Relaxed structures from a DFT study of Al on C's site in SiC (P63mc); 4H polytype

They can include metastable forms, forms that only their symmetry keeps from distorting, and reference structures, such as a clean host or a free molecule. Many lattices were held, and may come from another functional. Learned potentials proposed many of the starting structures, and made any amorphous part.

A supercell with the defect (1 Al, 79 C and 80 Si atoms, charge +4, net moment 1 μB), relaxed in r2SCAN:
160
Lattice="-6.1558 10.6622 0 7.6948 -2.6655 -10.0772 -12.3116 -5.3311 0" pbc="T T T"
Si 1.534 -2.649 -10.052
Si -9.228 -0.005 -10.075
Si 3.078 0.011 -10.064
Si -4.638 2.669 -10.073
Si -1.516 2.669 -10.071
Si 1.549 2.664 -10.074
Si -3.077 5.334 -10.066
Si 1.542 7.99 -10.076
Si -0.036 -5.349 -10.039
Si 4.627 -2.652 -10.05
Si 0.039 5.315 -10.036
C -6.167 -5.358 -8.209
C -3.074 -5.356 -8.206
C -7.726 -2.66 -8.209
C -1.508 -2.66 -8.212
C 1.547 -2.663 -8.182
C 4.618 -2.669 -8.179
C -9.239 0 -8.189
C -6.165 0.008 -8.183
C -3.067 0.01 -8.185
C 0.004 0.002 -8.195
C 3.076 -0.001 -8.184
C -10.775 2.664 -8.19
C -7.7 2.662 -8.19
C -4.617 2.672 -8.192
C -1.539 2.674 -8.194
C 1.532 2.667 -8.189
C -6.161 5.326 -8.171
C -3.077 5.332 -8.192
C 0.007 5.33 -8.17
C -4.617 -2.678 -8.055
Si -4.622 -6.231 -7.566
Si -6.266 -3.613 -7.626
Si -2.973 -3.612 -7.626
Si 0.022 -3.558 -7.555
Si -7.719 -0.889 -7.574
Si -1.517 -0.888 -7.577
Si 1.54 -0.887 -7.553
Si 4.602 -0.902 -7.551
Si -4.617 -0.819 -7.633
Si -9.24 1.775 -7.558
Si -6.163 1.798 -7.572
Si -3.073 1.802 -7.572
Si -0.001 1.78 -7.561
Si 3.051 1.772 -7.558
Si -7.693 4.427 -7.552
Si -4.614 4.447 -7.552
Si -1.536 4.448 -7.552
Si -3.073 7.107 -7.551
Si 1.538 4.439 -7.547
Si 0.003 7.108 -7.548
Si -4.62 -2.752 -5.887
C -7.697 -6.221 -5.658
C -9.248 -3.555 -5.664
C -6.213 -3.579 -5.709
C -3.024 -3.576 -5.71
C -10.781 -0.89 -5.656
C -7.719 -0.891 -5.673
C -1.518 -0.894 -5.678
C 1.544 -0.89 -5.664
C -12.311 1.78 -5.657
C -9.238 1.78 -5.662
C -6.159 1.799 -5.672
C -3.078 1.798 -5.674
C -0.007 1.776 -5.667
C -10.775 4.448 -5.668
C -7.697 4.446 -5.66
C -4.614 4.444 -5.661
C -1.54 4.447 -5.661
C -6.145 7.108 -5.665
C -3.072 7.106 -5.662
C -4.619 -0.882 -5.641
Si -6.16 -5.349 -5.054
Si -6.252 0.058 -5.103
Si -2.981 0.058 -5.103
Si -9.237 5.317 -5.056
Si -7.732 -2.662 -5.05
Si -1.504 -2.662 -5.049
Si -9.264 0.009 -5.039
Si 0.025 0.006 -5.044
Si 3.076 -0.002 -5.038
Si -10.778 2.664 -5.041
Si -7.712 2.68 -5.044
Si -4.616 2.681 -5.039
Si -1.526 2.683 -5.04
Si 1.525 2.668 -5.038
Si -6.15 5.331 -5.04
Si -3.073 5.336 -5.035
Si -0.004 5.336 -5.037
Si -4.601 7.996 -5.039
Si -1.537 7.993 -5.037
Al -4.614 -1.393 -3.721
C -9.245 -5.341 -3.151
C -7.8 -2.692 -3.162
C -6.136 -0.015 -3.169
C -3.098 -0.021 -3.172
C -0.002 -0.01 -3.157
C -7.691 2.674 -3.155
C -4.616 2.671 -3.154
C -1.551 2.662 -3.151
C -6.144 5.322 -3.153
C -12.32 5.369 -3.163
C -9.227 5.37 -3.167
C -7.592 7.967 -3.163
C -4.582 7.989 -3.154
C -10.812 -2.67 -3.148
C -12.315 0.001 -3.144
C -9.241 0.001 -3.146
C -13.84 2.672 -3.145
C -10.772 2.676 -3.146
C -3.069 5.333 -3.145
Si -7.734 -4.457 -2.507
Si -10.778 -4.445 -2.519
Si -12.328 -1.772 -2.513
Si -9.308 -1.776 -2.514
Si -13.844 0.89 -2.512
Si -10.785 0.892 -2.513
Si -7.727 0.907 -2.511
Si -1.508 0.901 -2.514
Si -4.613 0.957 -2.464
Si -15.377 3.549 -2.516
Si -12.31 3.545 -2.513
Si -9.237 3.545 -2.512
Si -6.151 3.561 -2.513
Si -3.074 3.564 -2.516
Si -10.775 6.076 -2.463
Si -7.654 6.206 -2.506
Si -4.605 6.218 -2.519
Si -6.081 8.883 -2.512
Si -6.443 -1.779 -2.382
Si -2.789 -1.78 -2.381
C -10.778 -4.45 -0.63
C -12.318 -1.776 -0.605
C -9.243 -1.78 -0.624
C -6.182 -1.779 -0.574
C -13.845 0.887 -0.601
C -10.776 0.89 -0.603
C -7.687 0.891 -0.635
C -4.614 0.885 -0.609
C -1.541 0.88 -0.635
C -15.387 3.552 -0.621
C -12.309 3.562 -0.622
C -9.23 3.562 -0.625
C -6.151 3.554 -0.624
C -3.081 3.552 -0.627
C -13.86 6.22 -0.62
C -10.772 6.231 -0.632
C -7.685 6.221 -0.622
C -4.618 6.222 -0.63
C -9.206 8.882 -0.573
C -6.146 8.882 -0.623
Si -10.779 -2.682 -0.013
Si -12.314 -0.005 -0.004
Si -9.225 -0.002 -0.016
Si -13.855 2.671 -0.011
Si -10.769 2.675 -0.009
Si -7.686 2.673 -0.001
Si -1.55 2.657 -0.015
Si -15.401 5.324 0
Si -3.092 5.332 -0.018

A supercell with the defect (1 Al, 47 C and 48 Si atoms, charge +4, net moment 1 μB), relaxed in HSE06:
96
Lattice="9.2337 5.3311 0 -9.2337 5.3311 0 0 5.3311 10.0772" pbc="T T T"
Si 1.504 2.651 0.033
Si 4.616 2.672 0
Si -6.178 5.339 0.001
Si -3.056 5.338 0.001
Si 0.006 5.326 0
Si 3.063 5.337 0.01
Si 6.169 5.335 0.008
Si -1.505 7.981 0.033
Si 4.617 8.005 0.022
Si -0.006 10.657 0
C -1.512 2.667 1.87
C 1.534 2.66 1.902
C -6.168 5.341 1.894
C -3.067 5.34 1.893
C 0.004 5.328 1.886
C 3.07 5.309 1.881
C 6.163 5.307 1.879
C -4.618 7.999 1.881
C -1.535 7.991 1.903
C 1.512 7.999 1.87
C -0.005 10.659 1.886
C 4.617 7.984 2.02
Si -4.617 4.51 2.45
Si 0.014 1.766 2.523
Si -1.519 4.437 2.505
Si 1.528 4.43 2.523
Si 4.617 4.438 2.516
Si -6.159 7.128 2.51
Si -3.075 7.127 2.51
Si -0.012 7.096 2.524
Si 2.974 7.054 2.461
Si 6.261 7.051 2.461
Si -1.527 9.761 2.523
Si 1.519 9.77 2.505
Si 4.619 7.908 4.205
C -1.519 4.438 4.402
C 1.544 4.446 4.415
C -6.152 7.129 4.404
C -3.081 7.126 4.404
C -0.006 7.108 4.415
C 3.028 7.084 4.375
C 6.21 7.081 4.373
C -4.616 9.777 4.412
C -1.542 9.775 4.415
C 1.52 9.77 4.402
C 4.616 9.777 4.438
C 0.009 12.439 4.414
Si 0.017 5.338 5.035
Si 3.08 5.318 5.025
Si -2.988 5.385 4.975
Si -7.696 8.012 5.034
Si -4.617 8.007 5.035
Si -1.538 8.009 5.033
Si 1.512 8.004 5.029
Si 7.723 8.002 5.027
Si -3.079 10.648 5.026
Si -0.017 10.669 5.035
Si 2.986 10.721 4.975
Al 4.609 9.263 6.361
C -0.01 5.322 6.922
C -4.617 8.015 6.927
C -1.584 7.999 6.922
C 1.437 7.968 6.914
C 6.126 10.639 6.91
C -6.16 10.705 6.918
C -3.072 10.695 6.919
C 0.008 10.653 6.922
C 3.099 10.653 6.91
C -1.439 13.296 6.911
C 1.578 13.338 6.923
Si -1.523 6.231 7.565
Si 1.506 6.214 7.572
Si -6.145 8.888 7.576
Si -3.09 8.885 7.575
Si -0.06 8.886 7.564
Si -4.612 11.407 7.619
Si -1.508 11.543 7.571
Si 1.521 11.567 7.565
Si 4.613 11.622 7.616
Si 0.056 14.219 7.562
Si 2.78 8.897 7.696
Si 6.445 8.881 7.694
C -1.546 6.219 9.443
C -0.005 8.887 9.449
C -4.617 11.562 9.45
C 1.543 11.551 9.444
C 0.002 14.218 9.447
C 1.528 6.222 9.457
C -6.149 8.891 9.476
C -3.087 8.89 9.475
C 3.051 8.882 9.498
C 6.179 8.879 9.499
C -1.531 11.552 9.457
C 4.615 11.556 9.487
Si -1.532 7.998 10.064
Si 1.53 13.331 10.064

A supercell with the defect (1 Al, 47 C and 48 Si atoms, charge +4, net moment 1 μB), relaxed in PBEsol:
96
Lattice="9.2337 5.3311 0 -9.2337 5.3311 0 0 5.3311 10.0772" pbc="T T T"
Si 1.503 2.649 0.034
Si 4.615 2.671 0.006
Si 0.007 5.326 0
Si 3.064 5.339 0.011
Si 6.168 5.337 0.009
Si -1.503 7.979 0.035
Si 4.617 8.006 0.024
C -1.51 2.668 1.869
C 1.534 2.66 1.903
C -6.17 5.343 1.892
C -3.066 5.341 1.891
C 0.005 5.329 1.886
C 3.07 5.307 1.883
C 6.163 5.304 1.881
C -4.618 7.999 1.885
C -1.535 7.99 1.905
C 1.51 8.001 1.868
C -0.006 10.66 1.885
C 4.617 7.983 2.018
Si -4.618 4.511 2.448
Si 0.014 1.765 2.524
Si -1.52 4.438 2.504
Si 1.528 4.43 2.524
Si 4.617 4.439 2.52
Si -6.159 7.128 2.512
Si -3.076 7.125 2.512
Si -0.012 7.096 2.525
Si 2.974 7.055 2.459
Si 6.263 7.05 2.459
Si -1.527 9.76 2.524
Si 1.52 9.771 2.504
Si 4.619 7.907 4.2
C -1.519 4.437 4.4
C 1.544 4.446 4.415
C -6.151 7.13 4.405
C -3.082 7.126 4.405
C -0.007 7.107 4.415
C 3.025 7.083 4.377
C 6.214 7.079 4.374
C -4.615 9.778 4.414
C -1.541 9.774 4.415
C 1.52 9.77 4.401
C 4.616 9.78 4.434
C 0.01 12.438 4.413
Si 0.016 5.337 5.035
Si 3.079 5.318 5.028
Si -2.992 5.382 4.976
Si -7.696 8.012 5.034
Si -4.617 8.008 5.037
Si -1.539 8.008 5.033
Si 1.511 8.005 5.029
Si 7.724 8.002 5.025
Si -3.077 10.647 5.03
Si -0.016 10.669 5.034
Si 2.989 10.719 4.977
Al 4.607 9.218 6.356
C -0.012 5.321 6.92
C -4.618 8.014 6.926
C -1.591 7.999 6.922
C 1.433 7.965 6.911
C 3.101 10.648 6.909
C 6.121 10.628 6.91
C -6.159 10.709 6.918
C -3.072 10.697 6.92
C 0.011 10.651 6.921
C -1.435 13.293 6.907
C 1.582 13.34 6.923
Si -1.526 6.228 7.565
Si 1.506 6.213 7.571
Si -6.139 8.896 7.577
Si -3.096 8.892 7.575
Si -0.063 8.885 7.564
Si -4.61 11.459 7.602
Si -1.507 11.54 7.57
Si 1.524 11.565 7.565
Si 4.612 11.616 7.614
Si 0.058 14.219 7.562
Si 2.767 8.904 7.704
Si 6.458 8.883 7.703
C -1.547 6.219 9.443
C -0.004 8.887 9.448
C -4.617 11.568 9.447
C 1.544 11.552 9.444
C 0 14.219 9.445
C 1.527 6.222 9.456
C -6.148 8.893 9.477
C -3.088 8.892 9.474
C 3.052 8.883 9.505
C 6.178 8.879 9.506
C -1.53 11.553 9.456
C 4.615 11.556 9.487
Si -1.534 7.999 10.062
Si -6.175 10.674 10.074
Si -3.059 10.672 10.074
Si 9.226 10.657 10.076
Si 1.532 13.332 10.061

A supercell with the defect (1 Al, 47 C and 48 Si atoms, charge +4, net moment 1 μB), relaxed in RPBE:
96
Lattice="9.2337 5.3311 0 -9.2337 5.3311 0 0 5.3311 10.0772" pbc="T T T"
Si 1.503 2.649 0.034
Si 4.615 2.671 0.006
Si 0.006 5.327 0
Si 3.064 5.339 0.011
Si 6.168 5.338 0.009
Si 9.227 5.327 0
Si -1.503 7.979 0.035
Si 4.617 8.006 0.022
C -1.51 2.669 1.869
C 1.534 2.661 1.903
C -6.17 5.343 1.891
C -3.066 5.342 1.89
C 0.005 5.329 1.886
C 3.07 5.307 1.883
C 6.163 5.304 1.881
C -4.618 8 1.886
C -1.535 7.99 1.905
C 1.51 8.002 1.869
C -0.006 10.66 1.886
C 4.617 7.982 2.018
Si -4.617 4.512 2.448
Si 0.014 1.766 2.524
Si -1.52 4.439 2.505
Si 1.527 4.43 2.525
Si 4.617 4.439 2.521
Si 6.265 7.05 2.46
Si -6.158 7.127 2.513
Si -3.076 7.126 2.513
Si -0.012 7.096 2.525
Si 2.971 7.054 2.46
Si -1.526 9.76 2.525
Si 1.52 9.772 2.505
Si 4.619 7.907 4.186
C -1.52 4.437 4.401
C 1.544 4.446 4.416
C -6.151 7.129 4.406
C -3.083 7.125 4.406
C -0.007 7.107 4.416
C 3.025 7.084 4.379
C 6.213 7.081 4.377
C -4.615 9.778 4.414
C -1.542 9.775 4.416
C 1.521 9.77 4.401
C 4.616 9.78 4.434
C 0.01 12.439 4.414
Si 0.016 5.337 5.035
Si 3.08 5.319 5.029
Si -2.993 5.38 4.979
Si -7.695 8.012 5.035
Si -4.617 8.007 5.038
Si -1.54 8.008 5.034
Si 1.511 8.006 5.028
Si 7.724 8.003 5.026
Si -3.077 10.648 5.03
Si -0.016 10.669 5.035
Si 2.991 10.717 4.979
Al 4.608 9.187 6.351
C -0.011 5.321 6.921
C -4.618 8.012 6.927
C -1.591 7.999 6.923
C 1.433 7.965 6.911
C 3.101 10.646 6.91
C 6.12 10.626 6.91
C -6.157 10.712 6.918
C -3.074 10.701 6.92
C 0.01 10.651 6.922
C -1.436 13.293 6.907
C 1.583 13.339 6.924
Si -1.526 6.227 7.566
Si 1.506 6.213 7.571
Si -6.138 8.897 7.577
Si -3.097 8.894 7.575
Si -0.063 8.885 7.565
Si -4.61 11.475 7.597
Si -1.508 11.54 7.57
Si 1.524 11.564 7.565
Si 4.612 11.611 7.612
Si 0.058 14.219 7.563
Si 2.771 8.899 7.703
Si 6.454 8.879 7.703
C -1.547 6.22 9.443
C -0.004 8.887 9.448
C -4.617 11.571 9.446
C 1.544 11.552 9.444
C 0 14.219 9.446
C 1.528 6.223 9.456
C -6.147 8.894 9.477
C -3.089 8.893 9.475
C 3.053 8.882 9.505
C 6.177 8.879 9.506
C -1.53 11.553 9.456
C 4.615 11.555 9.487
Si -1.534 8 10.062
Si -6.174 10.675 10.073
Si -3.06 10.674 10.073
Si 1.532 13.333 10.061

A supercell with the defect (1 Al, 47 C and 48 Si atoms, charge +4, net moment 1 μB), relaxed in r2SCAN:
96
Lattice="9.2337 5.3311 0 -9.2337 5.3311 0 0 5.3311 10.0772" pbc="T T T"
Si 1.503 2.649 0.034
Si -4.616 2.676 0.022
Si 4.615 2.67 0.002
Si -6.177 5.34 0
Si -3.057 5.339 0
Si 0.005 5.324 0
Si 3.062 5.338 0.01
Si 6.17 5.335 0.007
Si -1.504 7.979 0.034
Si -0.006 10.655 0
C -1.513 2.666 1.87
C 1.533 2.66 1.902
C -6.168 5.341 1.893
C -3.068 5.34 1.892
C 0.004 5.328 1.886
C 3.07 5.309 1.881
C 6.163 5.307 1.879
C -4.618 7.999 1.882
C -1.535 7.99 1.903
C 1.512 7.999 1.87
C -0.006 10.659 1.885
C 4.616 7.986 2.016
Si -4.618 4.509 2.45
Si 0.013 1.765 2.523
Si -1.519 4.437 2.503
Si 1.528 4.43 2.523
Si 4.617 4.437 2.517
Si -6.159 7.128 2.51
Si -3.075 7.126 2.51
Si -0.012 7.096 2.524
Si 2.977 7.056 2.461
Si 6.257 7.052 2.461
Si -1.528 9.761 2.523
Si 1.519 9.769 2.503
Si 4.619 7.907 4.22
C -1.517 4.437 4.401
C 1.545 4.446 4.416
C -6.153 7.129 4.404
C -3.08 7.125 4.404
C -0.006 7.107 4.415
C 3.027 7.083 4.377
C 6.211 7.08 4.375
C -4.616 9.776 4.412
C -1.543 9.774 4.415
C 1.518 9.77 4.401
C 4.616 9.779 4.436
C 0.009 12.439 4.414
Si 0.019 5.338 5.036
Si 3.081 5.317 5.028
Si -2.983 5.385 4.973
Si -7.697 8.013 5.035
Si -4.616 8.006 5.035
Si -1.538 8.009 5.033
Si 1.511 8.004 5.03
Si 7.723 8.002 5.027
Si -3.079 10.647 5.029
Si -0.019 10.669 5.036
Si 2.981 10.722 4.972
Al 4.608 9.286 6.356
C -0.008 5.322 6.922
C -4.617 8.015 6.926
C -1.585 7.998 6.922
C 1.438 7.968 6.915
C 6.124 10.634 6.909
C -6.157 10.707 6.919
C -3.073 10.696 6.92
C 0.008 10.652 6.922
C 3.1 10.651 6.908
C -1.439 13.296 6.91
C 1.579 13.338 6.924
Si -1.522 6.229 7.566
Si 1.508 6.214 7.571
Si -6.142 8.892 7.576
Si -3.092 8.887 7.574
Si -0.06 8.885 7.565
Si -4.61 11.437 7.61
Si -1.509 11.542 7.57
Si 1.521 11.566 7.565
Si 4.611 11.624 7.617
Si 0.056 14.219 7.563
Si 2.789 8.889 7.694
Si 6.437 8.869 7.692
C -1.545 6.218 9.443
C -0.005 8.885 9.449
C -4.617 11.564 9.448
C 1.543 11.551 9.443
C 0.002 14.217 9.447
C 1.528 6.221 9.457
C -6.149 8.891 9.475
C -3.087 8.89 9.474
C 3.051 8.882 9.499
C 6.179 8.878 9.499
C -1.53 11.552 9.457
C 4.615 11.557 9.486
Si -1.533 7.997 10.064
Si 1.531 13.33 10.063
